Relaxed structures: Mg0.1875Zn0.8125O/Mg0.125Zn0.875O on ZnO(0001)

Each layer is strained to the substrate's lattice, and an alloy is one quasirandom cell.

A superlattice of the two layers (Mg10O48Zn38), relaxed in r2SCAN:
96
Lattice="6.456 0 0 -3.228 5.5911 0 0 0 31.2084" pbc="T T T"
O 0 3.71 0.641
O 1.61 0.947 0.666
O 4.846 0.947 0.666
O 3.228 3.717 0.675
Mg 0 1.86 1.281
Mg 3.228 1.851 1.266
Zn -1.603 4.669 1.276
Zn 1.603 4.669 1.276
O 0 1.866 3.242
O 3.228 1.884 3.23
O -1.623 4.66 3.26
O 1.623 4.66 3.26
Zn 1.626 0.94 3.879
Zn 4.83 0.94 3.879
Zn 0 3.734 3.878
Mg 3.228 3.73 3.873
O 3.228 3.724 5.834
O 1.618 0.93 5.86
O 4.839 0.93 5.86
O 0 3.723 5.86
Zn 0 1.858 6.485
Zn 3.228 1.871 6.494
Zn -1.619 4.653 6.483
Zn 1.619 4.653 6.483
O 0 1.856 8.466
O 3.228 1.859 8.473
O -1.616 4.65 8.46
O 1.616 4.65 8.46
Zn 1.613 0.917 9.094
Zn 4.843 0.917 9.094
Zn 0 3.724 9.091
Zn 3.228 3.726 9.103
O 1.612 0.943 11.071
O 4.844 0.943 11.071
O 0 3.71 11.069
O 3.228 3.711 11.082
Mg 3.228 1.846 11.673
Mg 0 1.853 11.682
Zn -1.608 4.669 11.683
Zn 1.608 4.669 11.683
O 0 1.867 13.648
O 3.228 1.884 13.635
O -1.624 4.657 13.666
O 1.624 4.657 13.666
Zn 1.629 0.937 14.284
Zn 4.826 0.937 14.284
Zn 0 3.738 14.288
Mg 3.228 3.728 14.28
O 3.228 3.726 16.242
O 1.606 0.939 16.26
O 4.85 0.939 16.26
O 0 3.714 16.271
Mg 0 1.858 16.876
Zn 3.228 1.861 16.887
Zn -1.616 4.664 16.883
Zn 1.615 4.664 16.883
O 0 1.887 18.836
O 3.228 1.867 18.866
O -1.603 4.66 18.864
O 1.603 4.66 18.864
Zn 1.597 0.938 19.483
Zn 4.859 0.938 19.483
Mg 0 3.731 19.481
Zn 3.228 3.742 19.479
O 0 3.729 21.441
O 1.609 0.934 21.463
O 4.847 0.934 21.463
O 3.228 3.73 21.461
Zn 0 1.876 22.1
Zn 3.228 1.864 22.083
Zn -1.609 4.658 22.089
Zn 1.61 4.658 22.089
O 0 1.863 24.079
O 3.228 1.859 24.062
O -1.614 4.654 24.066
O 1.614 4.654 24.066
Zn 1.62 0.925 24.695
Zn 4.836 0.925 24.695
Zn 0 3.732 24.705
Zn 3.228 3.72 24.694
O 1.604 0.939 26.674
O 4.852 0.939 26.674
O 0 3.714 26.686
O 3.228 3.724 26.671
Mg 0 1.859 27.291
Zn 3.228 1.853 27.299
Zn -1.612 4.667 27.293
Zn 1.612 4.667 27.293
O 0 1.894 29.255
O 3.228 1.872 29.283
O -1.605 4.665 29.274
O 1.605 4.665 29.274
Zn 1.596 0.938 29.898
Zn 4.86 0.938 29.898
Mg 0 3.743 29.89
Zn 3.228 3.75 29.898

A superlattice of the two layers (Mg7O48Zn41), relaxed in r2SCAN:
96
Lattice="6.456 0 0 -3.228 5.5911 0 0 0 31.2084" pbc="T T T"
O 0 1.869 0.666
O 3.228 1.881 0.66
O -1.624 4.657 0.664
O 1.624 4.657 0.664
Zn 1.624 0.932 1.283
Zn 4.831 0.932 1.283
Zn 0 3.742 1.283
Mg 3.228 3.732 1.275
O 3.228 3.722 3.235
O 1.616 0.928 3.262
O 4.839 0.928 3.262
O 0 3.724 3.263
Zn 0 1.858 3.887
Zn 3.228 1.869 3.895
Zn -1.62 4.651 3.886
Zn 1.62 4.651 3.886
O 0 1.856 5.867
O 3.228 1.859 5.872
O -1.617 4.65 5.861
O 1.616 4.65 5.861
Zn 1.613 0.917 6.493
Zn 4.843 0.917 6.493
Zn 0 3.725 6.491
Zn 3.228 3.726 6.504
O 1.613 0.944 8.468
O 4.843 0.944 8.468
O 0 3.712 8.466
O 3.228 3.712 8.482
Mg 3.228 1.847 9.073
Mg 0 1.854 9.075
Zn -1.608 4.67 9.083
Zn 1.608 4.67 9.083
O 0 1.868 11.036
O 3.228 1.886 11.033
O -1.623 4.66 11.064
O 1.623 4.66 11.064
Zn 1.624 0.942 11.678
Zn 4.832 0.942 11.678
Zn 0 3.734 11.681
Mg 3.228 3.731 11.676
O 3.228 3.73 13.634
O 1.617 0.935 13.654
O 4.839 0.935 13.654
O 0 3.73 13.663
Zn 0 1.859 14.286
Zn 3.228 1.874 14.29
Zn -1.623 4.662 14.285
Zn 1.623 4.662 14.285
O 0 1.881 16.259
O 3.228 1.867 16.264
O -1.604 4.657 16.262
O 1.604 4.656 16.262
Zn 1.604 0.93 16.882
Zn 4.852 0.93 16.882
Mg 0 3.732 16.877
Zn 3.228 3.741 16.881
O 0 3.726 18.835
O 1.61 0.93 18.861
O 4.846 0.93 18.861
O 3.228 3.727 18.861
Zn 0 1.873 19.497
Zn 3.228 1.861 19.483
Zn -1.609 4.654 19.488
Zn 1.609 4.654 19.488
O 0 1.861 21.474
O 3.228 1.857 21.46
O -1.613 4.651 21.463
O 1.613 4.651 21.463
Zn 1.62 0.922 22.093
Zn 4.837 0.922 22.093
Zn 0 3.729 22.103
Zn 3.228 3.718 22.092
O 1.604 0.934 24.068
O 4.852 0.934 24.068
O 0 3.711 24.081
O 3.228 3.723 24.068
Mg 0 1.855 24.684
Zn 3.228 1.85 24.692
Zn -1.612 4.663 24.693
Zn 1.611 4.663 24.693
O 0 1.888 26.642
O 3.228 1.868 26.67
O -1.603 4.66 26.672
O 1.603 4.66 26.672
Zn 1.597 0.939 27.287
Zn 4.859 0.939 27.287
Mg 0 3.731 27.287
Zn 3.228 3.742 27.29
O 0 3.733 29.245
O 1.61 0.938 29.264
O 4.846 0.938 29.264
O 3.228 3.734 29.274
Zn 0 1.878 29.902
Zn 3.228 1.862 29.892
Zn -1.605 4.666 29.895
Zn 1.605 4.666 29.895
